Relaxed point defects in InGaAs2 (P-4m2)

Each is one defect in a periodic cell, named by the atoms that it adds and removes. Nearby atoms may have rearranged, and its site needn't be the most stable one. Unless it was free, the lattice is the bulk crystal's, which may come from another functional.

V in place of one Ga atom (As24Ga11In12V, charge -1, atomic moments summing to 2.5 μB), relaxed in r2SCAN+rVV10:
48
Lattice="-4.1355 -8.271 -5.8978 4.1355 -8.271 5.8978 -8.271 4.1355 5.8978" pbc="T T T"
In -4.162 -8.244 -5.865
Ga -6.307 -6.209 -2.965
Ga -2.056 -10.328 -2.915
As -2.072 -12.415 -1.595
As -6.209 -8.265 -1.586
As -2.075 -8.241 -1.629
As -2.069 -4.171 -1.636
As -6.206 -4.148 -1.602
In -0.024 -12.432 0.023
In -8.268 -8.262 0.017
In -4.108 -8.288 -0.019
In -0.029 -8.286 -0.03
In -8.236 -4.113 0.025
In -4.104 -4.135 -0.025
In -0.032 -4.114 -0.025
As -0.12 -14.47 1.636
As -4.157 -10.343 1.601
As -0.011 -10.337 1.585
As -8.259 -6.2 1.609
As -4.136 -6.21 1.575
As 0.002 -6.203 1.559
As -8.132 -2.058 1.616
As -4.058 -2.071 1.581
As 0.033 -2.068 1.594
V -10.324 -2.074 2.799
Ga -2.075 -10.35 2.944
Ga -2.061 -6.2 2.924
Ga 2.051 -6.206 2.942
Ga -6.095 -2.056 2.942
Ga 2.037 -10.351 2.98
Ga -6.213 -10.338 2.977
Ga -6.187 -6.204 2.962
Ga -2.021 -2.06 2.956
As -6.209 -12.395 4.348
As -6.201 -8.272 4.336
As -2.064 -8.268 4.284
As 2.063 -8.263 4.303
As -6.19 -4.127 4.306
As -2.064 -4.14 4.298
As -6.197 0.006 4.318
In -4.103 -8.28 5.917
In -0.006 -8.271 5.898
In -4.13 -4.139 5.905
In -0.004 -4.136 5.903
As -4.173 -6.196 7.502
As -0.095 -6.201 7.488
As -4.139 -2.068 7.499
Ga -2.124 -6.189 8.878

V in place of one Ga atom (As24Ga11In12V, charge +1, atomic moments summing to 1.1 μB), relaxed in r2SCAN+rVV10:
48
Lattice="-4.1355 -8.271 -5.8978 4.1355 -8.271 5.8978 -8.271 4.1355 5.8978" pbc="T T T"
V -2.078 -6.206 -2.956
Ga -6.251 -6.201 -2.919
As -2.075 -8.271 -1.658
As -2.082 -4.14 -1.656
As -2.069 -12.426 -1.589
As -6.209 -8.279 -1.591
As -6.204 -4.119 -1.583
In -4.136 -12.403 0.001
In -4.137 -8.269 -0.002
In -8.275 -4.128 0.009
In -4.139 -4.139 0.014
In -0.008 -4.141 -0.01
As -4.127 -10.337 1.583
As -0.014 -10.343 1.581
As -8.27 -6.201 1.593
As -4.135 -6.208 1.589
As -0.013 -6.213 1.586
As -4.121 -2.062 1.586
As -0.016 -2.072 1.594
As -0.001 -14.469 1.665
As -8.293 -2.051 1.675
Ga -6.198 -10.329 2.94
Ga -2.071 -10.336 2.95
Ga -10.342 -6.242 2.929
Ga -6.202 -6.202 2.947
Ga -2.075 -6.207 2.955
Ga -6.162 -2.065 2.972
Ga -2.069 -2.074 2.963
As -6.194 -12.391 4.301
As -6.193 -8.271 4.3
As -2.058 -8.279 4.309
As 2.068 -8.258 4.308
As -6.194 -4.142 4.302
As -2.062 -4.141 4.302
As -6.2 0.012 4.305
In -8.259 -8.274 5.883
In -4.129 -8.255 5.892
In 0.005 -8.262 5.905
In -8.269 -4.138 5.879
In -4.124 -4.133 5.894
In -4.135 -0.003 5.902
In -8.261 4.131 5.891
As -4.132 -6.197 7.497
As -0.012 -6.194 7.487
As -4.135 -2.069 7.491
Ga -6.212 -6.173 8.824
Ga -6.206 -2.072 8.833
Ga -2.066 -6.195 8.855

Mn in place of one Ga atom (As24Ga11In12Mn, charge +4, atomic moments summing to 2.5 μB), relaxed in r2SCAN+rVV10:
48
Lattice="-4.1355 -8.271 -5.8978 4.1355 -8.271 5.8978 -8.271 4.1355 5.8978" pbc="T T T"
Ga -6.241 -6.198 -2.919
Mn -2.066 -6.207 -2.941
As -2.084 -8.288 -1.687
As -2.076 -4.122 -1.687
As -2.059 -12.426 -1.576
As -6.216 -8.283 -1.591
As -6.206 -4.113 -1.573
In -4.13 -8.267 -0.039
In -0.024 -8.265 -0.03
In -4.123 -4.152 -0.025
In -12.383 -4.132 0.003
In -8.285 -4.131 0.006
In -0.025 -4.145 -0.025
As -4.124 -10.33 1.614
As -0.005 -10.339 1.593
As -8.271 -6.202 1.607
As -4.134 -6.212 1.611
As -0.001 -6.208 1.594
As -4.117 -2.072 1.599
As -0.014 -2.073 1.599
As 0.005 -14.469 1.703
As -8.275 -2.054 1.693
Ga -6.201 -10.325 2.945
Ga -2.056 -10.332 2.938
Ga -10.353 -6.267 2.919
Ga -6.208 -6.205 2.95
Ga -2.059 -6.211 2.936
Ga 2.061 -6.206 2.944
Ga -2.058 -2.08 2.947
Ga -6.15 -2.071 2.98
As -6.192 -12.39 4.302
As -6.202 -8.27 4.307
As -2.076 -8.279 4.322
As 2.09 -8.255 4.319
As -6.213 -4.144 4.298
As -2.079 -4.146 4.307
As -6.209 0.007 4.298
In -8.258 -8.277 5.898
In -4.148 -8.254 5.887
In 0.008 -8.265 5.866
In -4.141 -4.125 5.88
In -0.004 -4.124 5.867
In -4.147 -0.007 5.894
As -4.128 -6.194 7.506
As -0.006 -6.193 7.508
As -4.138 -2.071 7.511
Ga -6.209 -6.148 8.818
Ga -2.065 -6.194 8.857

Mn in place of one Ga atom (As24Ga11In12Mn, charge +2, atomic moments summing to 2.5 μB), relaxed in r2SCAN+rVV10:
48
Lattice="-4.1355 -8.271 -5.8978 4.1355 -8.271 5.8978 -8.271 4.1355 5.8978" pbc="T T T"
Ga -6.256 -6.196 -2.908
As -2.092 -8.275 -1.687
As -2.086 -4.129 -1.688
As -2.075 -12.421 -1.583
As -6.208 -8.282 -1.606
As -6.201 -4.119 -1.586
In -4.145 -12.395 0.009
In -8.266 -8.274 0.016
In -4.136 -8.265 -0.006
In -8.272 -4.119 0.034
In -4.132 -4.148 0.006
In -0.023 -4.145 -0.028
As -4.127 -10.327 1.587
As -0.019 -10.338 1.583
As -8.26 -6.201 1.6
As -4.137 -6.21 1.583
As -0.013 -6.208 1.586
As -4.117 -2.069 1.572
As -0.019 -2.072 1.586
As -0.017 -14.468 1.668
As -8.268 -2.057 1.687
Ga -10.341 -6.258 2.903
Mn -10.349 -2.069 2.926
Ga -6.193 -10.331 2.952
Ga -2.075 -10.329 2.958
Ga -6.197 -6.208 2.958
Ga -2.079 -6.212 2.957
Ga -6.141 -2.069 2.985
Ga -2.07 -2.082 2.962
As -6.183 -12.397 4.314
As -6.194 -8.274 4.316
As -2.072 -8.277 4.314
As 2.075 -8.256 4.311
As -6.204 -4.141 4.304
As -2.069 -4.144 4.296
As -6.203 0.004 4.309
In -8.249 -12.403 5.893
In -8.26 -8.275 5.891
In -4.139 -8.267 5.917
In 0.001 -8.263 5.9
In -8.289 -4.129 5.864
In -4.127 -4.133 5.903
As -4.119 -6.199 7.501
As -0.009 -6.196 7.482
As -4.13 -2.069 7.501
Ga -6.201 -6.154 8.797
Ga -6.203 -2.066 8.82
Ga -2.053 -6.2 8.866

Mn in place of one Ga atom (As24Ga11In12Mn, atomic moments summing to 3.8 μB), loosely relaxed in r2SCAN+rVV10:
48
Lattice="-4.1355 -8.271 -5.8978 4.1355 -8.271 5.8978 -8.271 4.1355 5.8978" pbc="T T T"
Ga -6.232 -6.207 -2.971
Mn -2.078 -6.211 -2.96
As -2.075 -12.404 -1.602
As -6.205 -8.265 -1.591
As -2.08 -8.27 -1.573
As -6.188 -4.145 -1.606
As -2.063 -4.146 -1.58
In -8.272 -8.26 0.001
In -4.142 -8.278 0.016
In -8.244 -4.102 -0.004
In -4.126 -4.131 0.008
In -0.001 -4.117 0.001
As -0.022 -14.48 1.617
As -0.003 -10.359 1.586
As -4.14 -10.348 1.6
As -8.27 -6.186 1.591
As -4.141 -6.203 1.597
As -0.002 -6.201 1.584
As -8.259 -2.063 1.625
As -4.116 -2.065 1.596
As -0.006 -2.048 1.594
Ga -10.341 -6.191 2.931
Ga -2.068 -6.205 2.949
Ga -6.185 -2.055 2.934
Ga -6.209 -10.337 2.956
Ga -2.066 -10.348 2.953
Ga -6.208 -6.197 2.957
Ga -2.063 -2.066 2.966
As -6.199 -12.396 4.315
As -6.195 -8.272 4.311
As -2.052 -8.276 4.291
As 2.061 -8.271 4.292
As -6.199 -4.127 4.303
As -2.066 -4.139 4.304
As -6.201 0.007 4.309
In -8.277 -8.295 5.881
In -4.11 -8.291 5.893
In 0.004 -8.275 5.901
In 4.123 -8.251 5.885
In -8.271 -4.141 5.888
In -4.136 -4.134 5.896
In -0.002 -4.137 5.901
As -4.141 -6.207 7.486
As -0.032 -6.203 7.484
As -4.137 -2.062 7.489
Ga -6.203 -6.218 8.836
Ga -6.209 -2.07 8.826
Ga -2.083 -6.197 8.86

Mn in place of one Ga atom (As24Ga11In12Mn, charge -2, atomic moments summing to 3.8 μB), loosely relaxed in r2SCAN+rVV10:
48
Lattice="-4.1355 -8.271 -5.8978 4.1355 -8.271 5.8978 -8.271 4.1355 5.8978" pbc="T T T"
Ga -6.234 -6.207 -2.966
Mn -2.095 -6.208 -2.99
Ga -2.07 -10.328 -2.912
As -2.082 -12.416 -1.606
As -6.218 -8.255 -1.584
As -2.067 -8.268 -1.604
As -6.205 -4.154 -1.601
As -2.055 -4.138 -1.621
In -0.016 -16.519 0.005
In -0.014 -12.429 -0.001
In -8.273 -8.251 0.018
In -4.116 -8.279 -0.008
In -0.012 -8.29 -0.013
In -8.236 -4.111 0.025
In -4.102 -4.131 -0.022
In -0.012 -4.106 -0.013
As -0.063 -14.472 1.585
As -0.009 -10.351 1.584
As -4.141 -10.339 1.592
As -8.274 -6.193 1.611
As -4.134 -6.202 1.579
As -0.007 -6.2 1.564
As -8.24 -2.064 1.614
As -4.095 -2.075 1.581
As 0.006 -2.054 1.594
Ga -2.061 -6.201 2.947
Ga -6.162 -2.063 2.923
Ga -2.063 -10.354 2.963
Ga -6.198 -10.34 2.971
Ga 2.051 -10.344 2.977
Ga -6.188 -6.202 2.96
Ga -2.044 -2.056 2.975
As -6.198 -12.403 4.326
As -6.196 -8.271 4.317
As -2.066 -8.269 4.288
As 2.059 -8.257 4.285
As -6.198 -4.128 4.298
As -2.077 -4.139 4.304
As -6.197 0 4.303
In -4.105 -8.295 5.915
In 0.004 -8.274 5.896
In -4.139 -4.141 5.906
In -0.004 -4.139 5.904
As -4.155 -6.205 7.494
As -0.043 -6.206 7.487
As -4.136 -2.064 7.49
Ga -6.214 -2.065 8.828
Ga -2.088 -6.198 8.869

Mn in place of one Ga atom (As24Ga11In12Mn, charge -1, atomic moments summing to 4.4 μB), relaxed in r2SCAN+rVV10:
48
Lattice="-4.1355 -8.271 -5.8978 4.1355 -8.271 5.8978 -8.271 4.1355 5.8978" pbc="T T T"
Ga -6.225 -6.209 -2.981
Ga -2.066 -10.353 -2.921
Mn -2.067 -6.205 -2.946
As -2.073 -12.425 -1.603
As -6.199 -8.265 -1.589
As -2.069 -8.312 -1.596
As -6.194 -4.15 -1.603
As -2.065 -4.096 -1.6
In -0.02 -16.516 0.015
In -0.016 -12.431 0.007
In -8.267 -8.262 0.001
In -4.111 -8.293 -0.001
In -0.021 -8.298 -0.012
In -8.239 -4.113 0.012
In -4.11 -4.113 -0.009
In -0.025 -4.102 -0.006
As -0.035 -14.471 1.598
As -4.15 -10.349 1.606
As 0.002 -10.349 1.59
As -8.273 -6.202 1.596
As -4.137 -6.201 1.574
As -0.006 -6.202 1.558
As -8.233 -2.063 1.597
As -4.114 -2.058 1.598
As 0.013 -2.056 1.601
Ga -2.064 -10.351 2.949
Ga -2.063 -6.2 2.927
Ga 2.05 -6.203 2.932
Ga -6.184 -2.059 2.932
Ga -6.214 -10.342 2.97
Ga 2.054 -10.326 2.973
Ga -6.201 -6.203 2.95
Ga -2.05 -2.059 2.954
As -6.205 -12.404 4.33
As -6.2 -8.269 4.319
As -2.061 -8.266 4.285
As 2.064 -8.252 4.293
As -6.2 -4.13 4.302
As -2.065 -4.138 4.298
As -6.206 0.004 4.312
In -4.109 -8.288 5.909
In 0 -8.269 5.894
In -4.134 -4.138 5.897
In 0.001 -4.137 5.9
As -4.152 -6.199 7.492
As -0.039 -6.203 7.489
As -4.14 -2.066 7.487
Ga -2.091 -6.196 8.863

Mn in place of one Ga atom (As24Ga11In12Mn, charge +1, atomic moments summing to 3.1 μB), loosely relaxed in r2SCAN+rVV10:
48
Lattice="-4.1355 -8.271 -5.8978 4.1355 -8.271 5.8978 -8.271 4.1355 5.8978" pbc="T T T"
In -4.124 -8.256 -5.879
Ga -6.291 -6.199 -2.905
As -2.101 -8.277 -1.672
As -2.095 -4.136 -1.677
As -2.072 -12.43 -1.571
As -6.223 -8.283 -1.589
As -6.221 -4.117 -1.582
In -8.271 -8.276 0.017
In -4.14 -8.271 -0.018
In -8.265 -4.112 0.046
In -4.135 -4.147 -0.015
As -4.137 -10.332 1.585
As -0.023 -10.323 1.573
As -8.252 -6.208 1.609
As -4.135 -6.21 1.579
As -0.014 -6.213 1.571
As -4.085 -2.07 1.559
As -0.011 -2.089 1.578
As -0.044 -14.466 1.713
As -8.24 -2.05 1.702
Ga -10.337 -6.262 2.903
Ga -2.077 -6.207 2.945
Mn -10.342 -2.073 2.902
Ga -6.113 -2.062 2.943
Ga -6.198 -10.329 2.959
Ga -2.08 -10.334 2.952
Ga -6.186 -6.211 2.963
Ga -2.06 -2.074 2.958
As -6.191 -12.385 4.334
As -6.188 -8.278 4.332
As -2.063 -8.275 4.301
As 2.075 -8.254 4.315
As -6.177 -4.133 4.295
As -2.063 -4.141 4.292
As -6.186 -0.001 4.309
In -8.278 -4.126 5.833
In -8.288 -0.016 5.845
In -8.26 -8.285 5.909
In -4.114 -8.272 5.92
In -0.001 -8.257 5.896
In -4.12 -4.127 5.898
In -0.016 -4.133 5.909
As -4.127 -6.188 7.497
As -0.039 -6.196 7.491
As -4.133 -2.069 7.506
Ga -6.21 -6.158 8.796
Ga -6.212 -2.07 8.817
Ga -2.08 -6.193 8.882

Cr in place of one Ga atom (As24CrGa11In12, charge +3, atomic moments summing to 2 μB), loosely relaxed in r2SCAN+rVV10:
48
Lattice="-4.1355 -8.271 -5.8978 4.1355 -8.271 5.8978 -8.271 4.1355 5.8978" pbc="T T T"
Ga -2.081 -10.386 -2.969
Ga -6.224 -6.205 -2.917
Cr -2.073 -6.206 -2.936
As -2.074 -8.261 -1.674
As -2.076 -4.15 -1.669
As -2.057 -12.427 -1.583
As -6.221 -8.285 -1.579
As -6.21 -4.116 -1.569
In -4.133 -8.267 -0.037
In -12.39 -4.14 -0.001
In -8.291 -4.135 -0.004
In -4.131 -4.147 -0.018
As -4.122 -10.333 1.605
As -0.005 -10.335 1.592
As -8.275 -6.2 1.6
As -4.135 -6.212 1.613
As -0.003 -6.212 1.596
As -4.132 -2.068 1.607
As -0.02 -2.079 1.602
As 0.036 -14.464 1.692
As -8.325 -2.05 1.686
Ga -6.203 -10.323 2.937
Ga -2.056 -10.338 2.94
Ga -6.212 -6.201 2.947
Ga -2.061 -6.21 2.943
Ga 2.064 -6.211 2.944
Ga -6.181 -2.067 2.974
Ga -2.066 -2.078 2.954
As -6.197 -12.386 4.296
As -6.197 -8.269 4.297
As -2.062 -8.283 4.32
As 2.082 -8.262 4.317
As -6.203 -4.142 4.298
As -2.073 -4.145 4.312
As -6.203 0.014 4.295
In -8.256 -8.269 5.889
In 0.012 -8.264 5.876
In -4.141 -8.248 5.876
In -8.279 -4.131 5.873
In -4.139 -4.127 5.881
In 0.004 -4.127 5.864
In -8.283 -0.01 5.878
In -4.152 -0.005 5.893
As -4.125 -6.195 7.502
As 0.008 -6.19 7.51
As -4.136 -2.068 7.498
Ga -6.208 -6.168 8.825
Ga -2.06 -6.19 8.851

Cr in place of one Ga atom (As24CrGa11In12, charge +1, atomic moments summing to 2 μB), relaxed in r2SCAN+rVV10:
48
Lattice="-4.1355 -8.271 -5.8978 4.1355 -8.271 5.8978 -8.271 4.1355 5.8978" pbc="T T T"
Ga -6.234 -6.2 -2.917
Cr -2.075 -6.204 -2.947
As -2.085 -8.261 -1.666
As -2.081 -4.145 -1.666
As -2.067 -12.42 -1.582
As -6.211 -8.28 -1.597
As -6.206 -4.122 -1.583
In -4.14 -12.399 0.001
In -4.142 -8.269 -0.003
In -12.387 -4.136 0.002
In -8.276 -4.129 0.02
In -4.138 -4.142 0.007
As -4.128 -10.335 1.586
As -0.016 -10.332 1.583
As -8.268 -6.208 1.592
As -4.133 -6.208 1.586
As -0.012 -6.21 1.587
As -4.133 -2.067 1.582
As -0.025 -2.078 1.586
As 0.018 -14.464 1.654
As -8.306 -2.058 1.661
Ga -6.199 -10.329 2.946
Ga -10.346 -6.246 2.911
Ga -6.202 -6.204 2.949
Ga -2.073 -10.334 2.956
Ga -2.075 -6.211 2.959
Ga -6.176 -2.073 2.973
Ga -2.076 -2.077 2.963
As -6.191 -12.394 4.307
As -6.192 -8.269 4.307
As -2.066 -8.28 4.315
As 2.074 -8.26 4.315
As -6.197 -4.144 4.304
As -2.067 -4.141 4.301
As -6.198 0.004 4.301
In -8.256 -8.266 5.893
In -4.135 -8.259 5.911
In 0.003 -8.264 5.904
In -8.276 -4.13 5.875
In -4.126 -4.128 5.899
In -8.277 -0.011 5.88
In -4.135 -0.005 5.905
As -4.119 -6.189 7.495
As 0.002 -6.194 7.483
As -4.135 -2.067 7.494
Ga -6.202 -6.166 8.808
Ga -6.206 -2.071 8.83
Ga -2.054 -6.197 8.858

Cr in place of one Ga atom (As24CrGa11In12, charge -1, atomic moments summing to 3.3 μB), relaxed in r2SCAN+rVV10:
48
Lattice="-4.1355 -8.271 -5.8978 4.1355 -8.271 5.8978 -8.271 4.1355 5.8978" pbc="T T T"
Ga -6.246 -6.213 -2.991
Ga -2.061 -10.294 -2.927
As -2.077 -12.396 -1.611
As -6.203 -8.257 -1.585
As -2.071 -8.231 -1.573
As -6.186 -4.156 -1.615
As -2.054 -4.175 -1.572
In -0.023 -12.444 -0.005
In -8.269 -8.254 0.011
In -4.122 -8.28 0.009
In -0.011 -8.281 -0.003
In -8.229 -4.1 0.001
In -4.112 -4.124 -0.003
In -0.007 -4.101 0.009
As -0.062 -14.489 1.591
As -0.006 -10.36 1.576
As -4.148 -10.348 1.603
As -8.266 -6.183 1.599
As -4.141 -6.2 1.592
As 0.002 -6.195 1.575
As -8.221 -2.068 1.608
As -4.096 -2.062 1.6
As 0.019 -2.041 1.601
Ga -2.064 -10.354 2.945
Ga -2.062 -6.199 2.935
Ga 2.054 -6.206 2.939
Cr -10.356 -2.071 2.885
Ga -6.167 -2.057 2.924
Ga 2.046 -10.389 2.963
Ga -6.21 -10.341 2.969
Ga -6.2 -6.2 2.964
Ga -2.04 -2.054 2.961
As -6.203 -12.4 4.329
As -6.198 -8.273 4.323
As -2.055 -8.271 4.281
As 2.053 -8.286 4.274
As -6.198 -4.123 4.307
As -2.066 -4.135 4.303
As -6.2 0.004 4.314
In -4.102 -8.3 5.903
In 0.002 -8.276 5.895
In 4.103 -8.248 5.889
In -4.136 -4.139 5.905
In 0.002 -4.138 5.9
As -4.159 -6.211 7.491
As -0.059 -6.206 7.485
As -4.138 -2.064 7.494
Ga -2.103 -6.195 8.867

Cr in place of one Ga atom (As24CrGa11In12, charge -3, atomic moments summing to 3.2 μB), relaxed in r2SCAN+rVV10:
48
Lattice="-4.1355 -8.271 -5.8978 4.1355 -8.271 5.8978 -8.271 4.1355 5.8978" pbc="T T T"
Ga -6.246 -6.212 -2.991
Ga -2.053 -10.336 -2.903
As -2.092 -12.426 -1.621
As -2.06 -8.287 -1.62
As -6.197 -8.248 -1.582
As -6.195 -4.172 -1.605
As -2.052 -4.119 -1.635
In -0.044 -16.495 0.014
In -0.041 -12.448 0.008
In -4.08 -8.29 -0.013
In -0.037 -8.307 -0.017
In -8.262 -8.249 0.01
In -8.225 -4.097 0.031
In -4.076 -4.111 -0.031
In -0.038 -4.084 -0.017
As -0.014 -6.195 1.539
As -0.072 -14.47 1.597
As -0.009 -10.358 1.587
As -4.147 -10.346 1.606
As -8.26 -6.196 1.61
As -4.123 -6.198 1.565
As -8.22 -2.072 1.627
As -4.07 -2.06 1.593
As 0.035 -2.041 1.594
Ga -2.052 -6.204 2.941
Cr -10.36 -2.072 2.9
Ga -6.144 -2.059 2.919
Ga -6.197 -10.351 2.994
Ga -2.056 -10.366 2.97
Ga 2.039 -10.335 2.987
Ga -6.17 -6.205 2.972
Ga -2.009 -2.046 2.975
As -6.212 -12.408 4.347
As -6.209 -8.276 4.328
As -2.076 -8.27 4.28
As 2.046 -8.243 4.271
As -6.205 -4.122 4.302
As -2.075 -4.135 4.295
As -6.206 -0.006 4.314
In -4.111 -8.319 5.93
In -0.006 -8.27 5.892
In -4.138 -4.143 5.903
In -0.006 -4.138 5.906
As -4.176 -6.206 7.492
As -0.078 -6.204 7.49
As -4.133 -2.063 7.489
Ga -6.227 -2.062 8.81
Ga -2.114 -6.198 8.885

Cr in place of one Ga atom (As24CrGa11In12, charge -2, atomic moments summing to 3.8 μB), relaxed in r2SCAN+rVV10:
48
Lattice="-4.1355 -8.271 -5.8978 4.1355 -8.271 5.8978 -8.271 4.1355 5.8978" pbc="T T T"
Ga -6.232 -6.212 -3.007
Ga -2.061 -10.351 -2.893
As -2.082 -12.437 -1.611
As -6.19 -8.252 -1.582
As -2.062 -8.302 -1.614
As -6.188 -4.165 -1.61
As -2.057 -4.106 -1.622
In -0.038 -16.493 0.025
In -0.033 -12.451 0.015
In -8.264 -8.254 0.003
In -4.083 -8.295 -0.012
In -0.041 -8.306 -0.019
In -8.221 -4.096 0.026
In -4.084 -4.106 -0.029
In -0.043 -4.081 -0.014
As -0.008 -6.195 1.541
As -0.041 -14.47 1.608
As -4.157 -10.351 1.61
As 0.001 -10.357 1.587
As -8.27 -6.198 1.605
As -4.132 -6.198 1.567
As -8.228 -2.067 1.616
As -4.09 -2.057 1.602
As 0.036 -2.043 1.603
Ga -2.063 -10.363 2.946
Ga -2.058 -6.199 2.918
Ga 2.04 -6.206 2.922
Cr -10.343 -2.07 2.933
Ga -6.171 -2.058 2.911
Ga -6.212 -10.351 2.987
Ga 2.037 -10.33 2.993
Ga -6.191 -6.206 2.954
Ga -2.025 -2.043 2.953
As -6.2 -8.273 4.331
As -2.064 -8.266 4.274
As 2.054 -8.245 4.284
As -6.201 -4.126 4.303
As -2.066 -4.133 4.293
As -6.208 -0.001 4.316
As -6.206 -12.408 4.352
In -4.101 -8.311 5.924
In -0.006 -8.27 5.892
In -4.137 -4.144 5.899
In -0.002 -4.142 5.903
As -4.171 -6.204 7.496
As -0.068 -6.205 7.495
As -4.135 -2.066 7.49
Ga -2.115 -6.194 8.873

Cr in place of one Ga atom (As24CrGa11In12, atomic moments summing to 2.7 μB), relaxed in r2SCAN+rVV10:
48
Lattice="-4.1355 -8.271 -5.8978 4.1355 -8.271 5.8978 -8.271 4.1355 5.8978" pbc="T T T"
In -4.146 -8.247 -5.863
Ga -6.323 -6.202 -2.933
As -2.085 -8.24 -1.656
As -2.078 -4.174 -1.667
As -2.068 -12.415 -1.583
As -6.221 -8.279 -1.595
As -6.226 -4.127 -1.589
In -0.005 -12.428 0.025
In -8.266 -8.268 0.022
In -4.131 -8.271 -0.025
In -4.123 -4.152 -0.03
In -8.259 -4.103 0.048
As -4.147 -10.331 1.586
As -0.022 -10.325 1.572
As -8.248 -6.201 1.609
As -4.133 -6.211 1.579
As -0.001 -6.209 1.568
As -4.064 -2.079 1.561
As 0.016 -2.086 1.578
As -0.108 -14.469 1.682
As -8.175 -2.051 1.683
Cr -10.344 -2.076 2.816
Ga -2.079 -10.338 2.946
Ga 2.046 -10.329 2.932
Ga -10.327 -6.217 2.938
Ga -2.064 -6.205 2.936
Ga 2.059 -6.206 2.936
Ga -6.086 -2.066 2.947
Ga -6.205 -10.331 2.967
Ga -6.182 -6.211 2.968
Ga -2.034 -2.074 2.951
As -6.202 -12.384 4.345
As -6.192 -8.277 4.341
As -2.069 -8.271 4.298
As 2.069 -8.265 4.309
As -6.176 -4.134 4.304
As -2.063 -4.141 4.296
As -6.182 0 4.312
In -8.287 -4.13 5.847
In -4.11 -8.278 5.932
In -0.005 -8.265 5.897
In -4.121 -4.132 5.906
In -0.008 -4.131 5.903
In -8.29 -0.009 5.855
As -4.149 -6.189 7.503
As -0.079 -6.197 7.486
As -4.135 -2.068 7.503
Ga -2.104 -6.188 8.885

Cr in place of one Ga atom (As24CrGa11In12, charge +2, atomic moments summing to 1.4 μB), loosely relaxed in r2SCAN+rVV10:
48
Lattice="-4.1355 -8.271 -5.8978 4.1355 -8.271 5.8978 -8.271 4.1355 5.8978" pbc="T T T"
Ga -6.237 -6.203 -2.915
Cr -2.077 -6.205 -2.946
As -2.081 -8.258 -1.672
As -2.081 -4.15 -1.667
As -2.065 -12.424 -1.582
As -6.213 -8.281 -1.588
As -6.205 -4.117 -1.575
In -4.136 -8.267 -0.014
In -12.391 -4.136 -0.001
In -8.283 -4.133 -0.001
In -4.134 -4.148 0.003
As -4.12 -10.336 1.588
As -0.009 -10.333 1.585
As -8.275 -6.202 1.6
As -4.137 -6.212 1.596
As -0.01 -6.21 1.592
As -4.128 -2.067 1.59
As -0.024 -2.077 1.594
As 0.025 -14.463 1.679
As -8.318 -2.053 1.688
Ga -6.194 -10.324 2.936
Ga -2.064 -10.337 2.946
Ga -10.354 -6.247 2.924
Ga -6.205 -6.202 2.946
Ga -2.074 -6.208 2.949
Ga 2.061 -6.209 2.941
Ga -6.166 -2.07 2.978
Ga -2.073 -2.077 2.959
As -6.195 -12.387 4.297
As -6.197 -8.27 4.3
As -2.059 -8.283 4.317
As 2.075 -8.261 4.315
As -6.201 -4.145 4.302
As -2.067 -4.143 4.307
As -6.199 0.012 4.298
In -8.259 -8.269 5.889
In -4.136 -8.252 5.882
In 0.008 -8.265 5.897
In -8.281 -4.128 5.873
In -4.13 -4.13 5.885
In 0 -4.129 5.889
In -8.282 -0.009 5.878
In -4.14 -0.007 5.896
As -4.122 -6.196 7.504
As 0.007 -6.193 7.489
As -4.137 -2.07 7.499
Ga -6.209 -6.169 8.821
Ga -2.049 -6.193 8.853
